Relaxed structures: Pnma SrRuO3(010) on Pm-3m VIr3(100)

1 cell of SrRuO3(010) on 2 of VIr3(100), with [001] along [011]; the film is strained by −2.9% and −3.5% in the plane and +3.5% along its normal. The learned potential PET-MAD placed the film on the substrate, for up to three pairs of terminations. DFT then relaxed up to 6 Å on each side of the interface, with the rest of the substrate held and the rest of the film rigid, and the same atoms of each slab alone.

The interface (24 Ir, 18 O, 6 Ru, 6 Sr and 8 V atoms), relaxed in r2SCAN+rVV10:
62
Lattice="3.7997 3.7997 0 -3.7997 3.7997 0 0 0 38.4" pbc="T T F"
Ir 0.002 1.901 6.544
Ir -1.894 3.799 6.544
Ir 1.906 3.799 6.544
Ir 0.002 5.7 6.544
Ir 1.898 1.899 8.327
V -3.795 3.8 8.262
V 0.005 3.8 8.262
Ir 1.898 5.699 8.327
Ir 0 1.9 10.251
Ir -1.9 3.8 10.251
Ir 1.899 3.8 10.251
Ir 0 5.699 10.251
V 0 0 12.127
Ir -1.9 1.9 12.127
Ir 1.9 1.9 12.127
V 0 3.8 12.127
Ir 0 1.9 14.027
Ir -1.9 3.8 14.027
Ir 1.9 3.8 14.027
Ir 0 5.699 14.027
Ir -1.854 1.904 15.923
Ir 1.87 1.905 15.913
V 0.012 3.835 15.902
V 0.013 7.579 15.889
Ir 0.024 5.707 17.695
Ir -1.87 3.837 17.828
Ir 1.931 3.784 17.829
Ir 0.018 1.905 17.892
Ir 1.778 5.716 19.628
V 0.004 3.675 19.739
Ir -1.66 5.72 19.709
V -0.005 0.176 19.793
O -0.012 3.35 21.539
O -0.014 0.524 21.61
Ru -1.94 3.739 21.614
Ru 1.853 3.924 21.622
O -1.42 5.734 21.661
O 1.603 5.733 22.242
Sr -0.108 1.979 23.778
O 1.766 3.638 23.863
O -1.829 4.023 23.859
Sr -0.129 5.803 23.882
O -0.012 0.406 25.668
O 1.525 5.727 25.668
Ru -1.916 3.826 25.831
Ru 1.894 3.829 25.836
O -0.011 3.465 25.991
O -1.555 5.727 26.066
Sr 0.113 1.846 27.852
O -2.108 3.623 27.852
O 2.111 4.042 27.852
Sr 0.088 5.621 27.852
O 0.016 3.597 29.65
O -1.663 5.718 29.65
Ru -1.885 3.819 29.883
Ru 1.915 3.818 29.883
O 0.014 0.24 30.116
O 1.693 5.719 30.116
Sr -0.082 1.991 31.913
O 1.719 3.595 31.913
O -1.661 4.014 31.913
Sr -0.057 5.816 31.913

The strained slab of Pnma SrRuO3(010) alone (18 O, 6 Ru and 6 Sr atoms), relaxed in r2SCAN+rVV10:
30
Lattice="3.7997 3.7997 0 -3.7997 3.7997 0 0 0 24" pbc="T T F"
O 0.017 3.661 6.867
O -1.669 5.775 6.867
Ru 1.885 3.841 7.17
Ru -1.849 3.906 7.17
O 0.016 0.259 7.31
O 1.733 5.776 7.31
Sr -0.092 2.019 9.051
O 1.704 3.666 9.127
O -1.674 4.088 9.127
Sr -0.027 5.883 9.051
O 0.029 0.429 10.919
O 1.562 5.762 10.919
Ru -1.879 3.857 11.145
Ru 1.934 3.87 11.145
O 0.025 3.496 11.315
O -1.505 5.766 11.316
Sr 0.135 1.881 13.132
O -2.086 3.657 13.132
O 2.133 4.077 13.132
Sr 0.11 5.656 13.132
O 0.038 3.632 14.929
O -1.641 5.752 14.929
Ru -1.862 3.853 15.162
Ru 1.937 3.853 15.162
O 0.037 0.275 15.395
O 1.716 5.754 15.395
Sr -0.06 2.026 17.193
O 1.741 3.629 17.193
O -1.639 4.049 17.193
Sr -0.035 5.85 17.193
